Relaxed structures from a DFT study of F on Se's site beside a vacancy of Se across the layer in free-standing monolayer 2H-WSe2

They can include metastable forms and reference structures, such as a clean host or a free molecule. Learned potentials proposed many of the starting structures, and made any amorphous part.

A slab (FSe160W81, charge -1), relaxed in r2SCAN+rVV10:
242
Lattice="29.6926 0 0 -14.8463 25.7145 0 0 0 19" pbc="T T F"
Se 3.211 1.873 7.811
Se 6.553 1.899 7.822
Se 9.877 1.901 7.806
Se 13.192 1.903 7.799
Se 16.505 1.905 7.802
Se 19.821 1.909 7.815
Se 23.147 1.916 7.838
Se 4.896 4.728 7.828
Se 8.218 4.747 7.804
Se 11.533 4.755 7.796
Se 14.845 4.759 7.796
Se 18.155 4.76 7.804
Se 21.462 4.757 7.821
Se 24.764 4.751 7.847
Se -0.011 7.548 7.837
Se -3.283 7.569 7.838
Se 3.258 7.554 7.814
Se 6.569 7.593 7.804
Se 9.879 7.608 7.793
Se 13.189 7.615 7.79
Se 16.497 7.617 7.795
Se 19.804 7.614 7.806
Se 23.107 7.606 7.82
Se -1.649 10.438 7.818
Se 1.637 10.438 7.811
Se 4.929 10.444 7.8
Se -4.939 10.453 7.814
Se 8.233 10.464 7.79
Se 11.538 10.474 7.786
Se 14.843 10.478 7.788
Se 18.148 10.476 7.795
Se 21.451 10.47 7.804
Se -6.594 13.326 7.801
Se -3.296 13.316 7.805
Se -0.002 13.312 7.803
Se 3.293 13.315 7.796
Se 6.591 13.324 7.79
Se 9.893 13.336 7.786
Se 13.194 13.342 7.786
Se 16.495 13.342 7.79
Se 19.797 13.336 7.796
Se -8.248 16.196 7.799
Se -4.947 16.185 7.799
Se -1.648 16.181 7.798
Se 1.651 16.182 7.795
Se 4.951 16.189 7.791
Se 8.252 16.201 7.79
Se 11.55 16.21 7.79
Se 14.847 16.211 7.793
Se 18.144 16.206 7.796
Se -3.298 19.046 7.798
Se 0.004 19.046 7.795
Se -9.904 19.067 7.806
Se -6.6 19.052 7.802
Se 3.308 19.051 7.795
Se 6.612 19.062 7.796
Se 9.916 19.081 7.801
Se 13.204 19.086 7.804
Se 16.494 19.08 7.805
Se -11.565 21.946 7.822
Se -8.256 21.914 7.813
Se -4.952 21.907 7.804
Se -1.647 21.905 7.799
Se 1.659 21.909 7.798
Se 4.967 21.918 7.803
Se 8.276 21.936 7.812
Se 11.584 21.973 7.815
Se 14.849 21.967 7.828
Se -9.908 24.768 7.823
Se -6.61 24.765 7.813
Se -3.303 24.762 7.802
Se 0.006 24.763 7.8
Se 3.317 24.768 7.805
Se 6.632 24.781 7.819
Se 9.955 24.808 7.838
Se -13.212 24.852 7.81
Se 26.512 1.952 7.867
Se -1.631 4.639 7.865
Se 1.567 4.581 7.886
Se 13.315 24.924 7.888
W 9.888 11.426 9.449
W 13.19 11.432 9.448
W 8.244 14.288 9.45
W 11.544 14.295 9.449
W 3.299 -0.002 9.508
W 9.893 -0.003 9.47
W 13.198 -0.002 9.463
W 16.503 0 9.465
W 19.812 0.004 9.476
W 23.126 0.011 9.497
W 26.426 0.075 9.522
W 0.181 0.239 9.502
W 1.526 2.582 9.499
W 4.896 2.831 9.497
W 8.224 2.848 9.473
W 11.538 2.853 9.463
W 14.846 2.855 9.462
W 18.154 2.857 9.47
W 21.466 2.858 9.487
W 24.784 2.866 9.523
W -0.05 5.651 9.522
W 3.253 5.662 9.497
W 6.571 5.693 9.473
W 9.88 5.705 9.46
W 13.189 5.712 9.456
W 16.495 5.713 9.461
W 19.8 5.712 9.474
W 23.1 5.711 9.495
W 26.407 5.676 9.523
W -1.643 8.54 9.496
W 1.636 8.532 9.484
W 4.917 8.537 9.468
W -4.939 8.553 9.487
W 8.229 8.56 9.457
W 11.536 8.568 9.452
W 14.841 8.572 9.453
W 18.145 8.572 9.461
W 21.449 8.569 9.474
W -6.594 11.422 9.469
W -3.294 11.413 9.475
W -0.003 11.409 9.473
W 3.289 11.409 9.464
W 6.586 11.415 9.454
W 16.493 11.433 9.453
W 19.796 11.43 9.461
W -8.246 14.287 9.461
W -4.945 14.28 9.465
W -1.647 14.276 9.465
W 1.649 14.276 9.46
W 4.945 14.28 9.454
W 14.844 14.297 9.452
W 18.144 14.294 9.456
W -6.596 17.143 9.463
W -3.296 17.139 9.461
W 0.003 17.138 9.459
W 3.302 17.141 9.456
W 6.602 17.149 9.454
W -9.899 17.152 9.463
W 9.903 17.161 9.455
W 13.198 17.164 9.457
W 16.495 17.163 9.46
W -11.551 20.024 9.473
W -8.248 20.005 9.47
W -4.946 19.999 9.465
W -1.645 19.998 9.461
W 1.656 20 9.459
W 4.958 20.006 9.46
W 8.26 20.019 9.464
W 11.561 20.045 9.469
W 14.851 20.034 9.474
W -13.2 22.915 9.498
W -9.9 22.868 9.486
W -6.599 22.858 9.474
W -3.297 22.856 9.465
W 0.006 22.857 9.462
W 3.309 22.86 9.465
W 6.615 22.87 9.474
W 9.925 22.889 9.484
W 13.22 22.922 9.498
W -8.258 25.711 9.486
W -1.549 2.803 9.58
F -0.068 1.944 10.899
Se 6.575 1.903 11.147
Se 9.888 1.904 11.131
Se 13.193 1.905 11.126
Se 16.497 1.905 11.128
Se 19.803 1.907 11.14
Se 1.607 4.611 11.129
Se 4.919 4.742 11.145
Se 8.231 4.755 11.133
Se 11.537 4.761 11.123
Se 14.84 4.763 11.123
Se 18.142 4.763 11.132
Se 3.276 7.576 11.149
Se 6.58 7.605 11.127
Se 9.885 7.615 11.118
Se 13.188 7.62 11.117
Se 16.49 7.622 11.121
Se 19.791 7.621 11.133
Se -4.947 10.469 11.14
Se -1.647 10.461 11.145
Se 1.647 10.455 11.135
Se 4.938 10.455 11.122
Se 8.238 10.47 11.116
Se 11.539 10.477 11.112
Se 14.839 10.48 11.114
Se 18.14 10.481 11.121
Se 21.442 10.479 11.131
Se -6.598 13.332 11.128
Se -3.296 13.327 11.131
Se 0.003 13.324 11.129
Se 3.299 13.322 11.122
Se 6.596 13.327 11.114
Se 9.894 13.335 11.111
Se 13.192 13.34 11.112
Se 16.491 13.34 11.117
Se 19.792 13.338 11.122
Se -8.249 16.193 11.125
Se -4.946 16.188 11.126
Se -1.645 16.186 11.125
Se 1.654 16.185 11.121
Se 4.953 16.188 11.117
Se 8.252 16.196 11.115
Se 11.548 16.202 11.116
Se 14.844 16.203 11.119
Se 18.142 16.199 11.123
Se -6.596 19.046 11.13
Se -3.294 19.044 11.126
Se 0.006 19.044 11.123
Se 3.307 19.047 11.121
Se -9.901 19.056 11.131
Se 6.608 19.053 11.122
Se 9.911 19.068 11.123
Se 13.2 19.07 11.128
Se 16.494 19.065 11.133
Se -11.556 21.925 11.148
Se -8.245 21.903 11.141
Se -4.944 21.902 11.132
Se -1.644 21.902 11.126
Se 1.657 21.904 11.125
Se 4.959 21.908 11.129
Se 8.266 21.919 11.136
Se 11.573 21.947 11.15
Se 14.849 21.939 11.146
Se -6.596 24.761 11.141
Se -3.297 24.761 11.13
Se 0.004 24.761 11.127
Se 3.307 24.763 11.132
Se 6.614 24.768 11.146
Se 13.307 24.874 11.13
Se 3.241 1.889 11.193
Se 23.112 1.911 11.164
Se 26.438 1.927 11.213
Se -1.647 4.715 11.214
Se 21.442 4.762 11.15
Se 24.739 4.766 11.18
Se -3.295 7.602 11.164
Se 0 7.579 11.165
Se 23.093 7.622 11.15
Se -13.21 24.817 11.195
Se -9.891 24.758 11.166
Se 9.934 24.782 11.165

A slab (FSe70W36, charge -2, net moment 1 μB), relaxed in rev-vdW-DF2:
107
Lattice="19.8263 0 0 -9.9132 17.1701 0 0 0 19" pbc="T T F"
Se -8.27 16.254 7.738
Se 3.158 1.915 7.835
Se 6.56 1.907 7.795
Se 9.915 1.91 7.8
Se 13.27 1.918 7.814
Se 4.908 4.739 7.803
Se 8.238 4.757 7.793
Se 11.568 4.762 7.797
Se 14.887 4.758 7.817
Se -3.286 7.602 7.804
Se -0.002 7.575 7.819
Se 3.27 7.589 7.79
Se 6.585 7.618 7.787
Se 9.904 7.624 7.783
Se 13.223 7.622 7.789
Se -4.949 10.485 7.782
Se -1.64 10.474 7.794
Se 1.655 10.48 7.794
Se 4.954 10.492 7.786
Se 8.252 10.497 7.776
Se 11.566 10.494 7.772
Se -6.605 13.363 7.762
Se -3.293 13.352 7.78
Se 0.016 13.356 7.789
Se 3.326 13.371 7.791
Se 6.63 13.395 7.777
Se 9.912 13.373 7.768
Se -4.956 16.222 7.771
Se -1.644 16.222 7.791
Se 1.682 16.231 7.8
Se 5.02 16.265 7.815
Se 8.353 16.344 7.803
Se 16.69 1.973 7.887
Se 1.548 4.579 7.886
Se -1.619 4.665 7.869
W 0.18 0.195 9.416
W -6.607 11.458 9.449
W 9.912 11.455 9.446
W -8.256 14.32 9.439
W 8.291 14.356 9.447
W 9.924 0 9.473
W 13.25 0.01 9.487
W 16.589 0.049 9.506
W 1.37 2.529 9.523
W 4.908 2.844 9.489
W 8.235 2.847 9.472
W 11.579 2.857 9.479
W 14.906 2.876 9.516
W -0.039 5.692 9.538
W 3.264 5.686 9.477
W 6.58 5.709 9.468
W 9.901 5.716 9.466
W 13.217 5.722 9.479
W 16.517 5.716 9.51
W -4.95 8.581 9.467
W -1.643 8.573 9.485
W 1.646 8.569 9.479
W 4.93 8.573 9.464
W 8.248 8.584 9.456
W 11.562 8.587 9.457
W -3.297 11.444 9.461
W 0.007 11.446 9.469
W 3.31 11.453 9.464
W 6.611 11.471 9.455
W -4.954 14.311 9.451
W -1.643 14.308 9.463
W 1.668 14.315 9.47
W 4.984 14.333 9.468
W -6.622 17.138 9.456
W -3.313 17.165 9.467
W -1.457 2.841 9.622
Se 9.907 1.908 11.148
Se 1.617 4.638 11.145
Se 8.24 4.763 11.144
Se 6.593 7.627 11.137
Se 9.903 7.634 11.135
Se 13.211 7.64 11.144
Se -4.96 10.5 11.135
Se -1.648 10.495 11.149
Se 1.662 10.493 11.147
Se 4.963 10.496 11.135
Se 8.26 10.503 11.128
Se 11.562 10.504 11.127
Se -6.615 13.369 11.13
Se -3.305 13.356 11.135
Se 0.01 13.357 11.145
Se 3.328 13.364 11.143
Se 6.647 13.391 11.137
Se 9.919 13.373 11.117
Se -4.965 16.207 11.142
Se -1.651 16.215 11.145
Se -8.287 16.26 11.146
Se 8.405 16.326 11.115
Se 3.188 1.863 11.172
Se 6.573 1.895 11.157
Se 13.235 1.912 11.171
Se 16.589 1.932 11.205
Se -1.68 4.777 11.227
Se 4.92 4.752 11.151
Se 11.555 4.77 11.151
Se 14.857 4.78 11.183
Se -3.309 7.641 11.167
Se 0.005 7.627 11.183
Se 3.287 7.601 11.156
Se 1.67 16.22 11.154
Se 5.007 16.234 11.161
F -0.203 2.356 11.262

A slab (FSe160W81, charge -2, net moment 1 μB), relaxed in r2SCAN+rVV10:
242
Lattice="29.6926 0 0 -14.8463 25.7145 0 0 0 19" pbc="T T F"
Se 6.532 1.9 7.817
Se 9.868 1.902 7.809
Se 13.189 1.903 7.805
Se 16.506 1.905 7.809
Se 19.827 1.91 7.821
Se 23.163 1.92 7.843
Se 4.882 4.723 7.833
Se 8.206 4.744 7.814
Se 11.525 4.753 7.805
Se 14.84 4.757 7.805
Se 18.153 4.758 7.81
Se 21.465 4.758 7.825
Se -3.283 7.589 7.841
Se 3.25 7.564 7.821
Se 6.559 7.592 7.814
Se 9.871 7.604 7.805
Se 13.182 7.611 7.801
Se 16.492 7.613 7.802
Se 19.801 7.613 7.81
Se 23.107 7.61 7.822
Se 1.637 10.448 7.822
Se 4.926 10.449 7.811
Se -4.94 10.463 7.815
Se -1.647 10.451 7.825
Se 8.227 10.461 7.803
Se 11.532 10.468 7.798
Se 14.838 10.472 7.796
Se 18.144 10.472 7.799
Se 21.45 10.47 7.805
Se -6.592 13.328 7.8
Se -3.292 13.323 7.807
Se 0.002 13.321 7.81
Se 3.295 13.322 7.806
Se 6.59 13.325 7.802
Se 9.888 13.331 7.797
Se 13.189 13.334 7.793
Se 16.492 13.334 7.792
Se 19.797 13.332 7.795
Se -8.243 16.19 7.792
Se -4.941 16.187 7.797
Se -1.641 16.187 7.801
Se 1.656 16.189 7.803
Se 4.954 16.193 7.801
Se 8.251 16.2 7.799
Se 11.545 16.201 7.794
Se 14.844 16.2 7.79
Se 18.146 16.194 7.789
Se -6.591 19.048 7.792
Se -3.29 19.048 7.796
Se -9.895 19.052 7.789
Se 0.011 19.05 7.8
Se 3.313 19.055 7.803
Se 6.614 19.065 7.803
Se 9.913 19.077 7.802
Se 13.198 19.07 7.793
Se 16.498 19.061 7.787
Se -11.546 21.916 7.783
Se -8.246 21.907 7.793
Se -4.944 21.906 7.796
Se -1.641 21.908 7.8
Se 1.665 21.912 7.804
Se 4.973 21.921 7.81
Se 8.281 21.939 7.814
Se 14.849 21.933 7.795
Se 11.58 21.962 7.802
Se -13.2 24.791 7.756
Se -9.905 24.766 7.792
Se -6.609 24.764 7.803
Se -3.301 24.763 7.802
Se 0.009 24.765 7.805
Se 3.323 24.771 7.812
Se 6.642 24.785 7.825
Se 9.972 24.821 7.842
Se 13.3 24.9 7.837
Se 3.147 1.903 7.852
Se 26.566 1.978 7.912
Se 1.532 4.572 7.911
Se -1.623 4.672 7.89
Se 24.77 4.754 7.852
Se -0.012 7.561 7.852
W 0.21 0.181 9.432
W 16.506 0.001 9.471
W 19.819 0.005 9.481
W 23.138 0.016 9.5
W 26.465 0.063 9.522
W 1.367 2.529 9.526
W 4.886 2.831 9.5
W 8.206 2.838 9.475
W 11.53 2.849 9.468
W 14.844 2.853 9.468
W 18.156 2.856 9.475
W 21.474 2.858 9.491
W 24.792 2.875 9.533
W 3.244 5.669 9.495
W 6.556 5.69 9.48
W 9.871 5.7 9.47
W 13.183 5.707 9.466
W 16.492 5.71 9.468
W 19.799 5.712 9.477
W 23.102 5.716 9.498
W 26.393 5.706 9.532
W 1.633 8.547 9.497
W 4.909 8.543 9.478
W -4.942 8.568 9.489
W -1.645 8.558 9.506
W 8.222 8.556 9.468
W 11.529 8.563 9.463
W 14.836 8.567 9.462
W 18.143 8.569 9.466
W 21.447 8.571 9.475
W -6.596 11.428 9.469
W -3.296 11.425 9.479
W -0.003 11.422 9.482
W 3.289 11.419 9.475
W 6.582 11.417 9.467
W 9.883 11.423 9.461
W 13.186 11.427 9.458
W 16.49 11.428 9.458
W 19.794 11.429 9.462
W -8.246 14.286 9.458
W -4.944 14.285 9.464
W -1.645 14.285 9.469
W 1.651 14.284 9.469
W 4.946 14.285 9.465
W 8.243 14.288 9.461
W 11.541 14.291 9.456
W 14.842 14.29 9.454
W 18.144 14.288 9.454
W -9.895 17.145 9.453
W -6.593 17.143 9.457
W -3.293 17.143 9.461
W 0.007 17.145 9.464
W 3.306 17.147 9.465
W 6.605 17.153 9.463
W 9.903 17.159 9.46
W 13.197 17.156 9.454
W 16.497 17.152 9.451
W -11.543 20.012 9.451
W -8.243 19.999 9.454
W -4.942 19.999 9.458
W -1.641 20.001 9.462
W 1.66 20.004 9.465
W 4.963 20.01 9.468
W 8.265 20.022 9.467
W 11.564 20.04 9.462
W 14.853 20.016 9.453
W -13.187 22.868 9.452
W -9.898 22.858 9.456
W -6.597 22.854 9.46
W -3.295 22.856 9.463
W 0.009 22.859 9.466
W 3.315 22.863 9.471
W 6.623 22.873 9.478
W 9.936 22.892 9.48
W 13.235 22.913 9.461
W -11.566 25.675 9.466
W -8.264 25.706 9.471
W -4.956 25.709 9.467
W -1.649 25.712 9.467
W -1.478 2.87 9.637
W -0.053 5.683 9.554
Se 6.552 1.886 11.148
Se 9.874 1.897 11.131
Se 13.188 1.902 11.13
Se 16.499 1.905 11.134
Se 19.81 1.908 11.144
Se 1.603 4.621 11.143
Se 4.899 4.733 11.148
Se 8.216 4.745 11.136
Se 11.529 4.754 11.13
Se 14.837 4.759 11.129
Se 18.143 4.762 11.136
Se 6.57 7.6 11.136
Se 9.876 7.608 11.128
Se 13.183 7.615 11.125
Se 16.488 7.618 11.127
Se 19.791 7.621 11.135
Se -4.95 10.481 11.142
Se 1.645 10.468 11.146
Se 4.934 10.457 11.134
Se 8.233 10.467 11.127
Se 11.535 10.473 11.122
Se 14.837 10.476 11.121
Se 18.14 10.479 11.124
Se 21.442 10.481 11.131
Se -6.598 13.337 11.127
Se -3.297 13.337 11.134
Se 0.002 13.335 11.137
Se 3.299 13.331 11.132
Se 6.595 13.329 11.126
Se 9.892 13.334 11.121
Se 13.191 13.337 11.118
Se 16.491 13.338 11.118
Se 19.793 13.338 11.121
Se -8.247 16.194 11.119
Se -4.946 16.193 11.124
Se -1.645 16.194 11.128
Se 1.656 16.193 11.129
Se 4.956 16.194 11.127
Se 8.255 16.199 11.123
Se 11.55 16.201 11.119
Se 14.847 16.2 11.115
Se 18.145 16.197 11.116
Se -6.595 19.048 11.12
Se -3.294 19.049 11.124
Se -9.897 19.052 11.115
Se 0.008 19.051 11.127
Se 3.311 19.053 11.129
Se 6.615 19.059 11.128
Se 9.919 19.071 11.124
Se 13.206 19.066 11.119
Se 16.499 19.059 11.115
Se -11.548 21.914 11.122
Se -8.25 21.902 11.12
Se -4.947 21.902 11.124
Se -1.644 21.905 11.127
Se 1.66 21.908 11.131
Se 4.967 21.913 11.135
Se 8.28 21.925 11.136
Se 14.858 21.926 11.114
Se 11.594 21.952 11.134
Se -9.907 24.749 11.134
Se -6.606 24.754 11.13
Se -3.301 24.759 11.129
Se 0.005 24.763 11.131
Se 3.313 24.766 11.137
Se 6.626 24.771 11.149
Se 13.348 24.878 11.112
Se 3.176 1.855 11.166
Se 23.123 1.912 11.17
Se 26.461 1.933 11.211
F -0.19 2.305 11.187
Se -1.678 4.778 11.244
Se 21.445 4.764 11.152
Se 24.736 4.772 11.187
Se -3.305 7.629 11.173
Se -0.002 7.611 11.188
Se 3.269 7.577 11.158
Se 23.091 7.627 11.151
Se -1.65 10.478 11.153
Se -13.212 24.793 11.153
Se 9.957 24.787 11.16
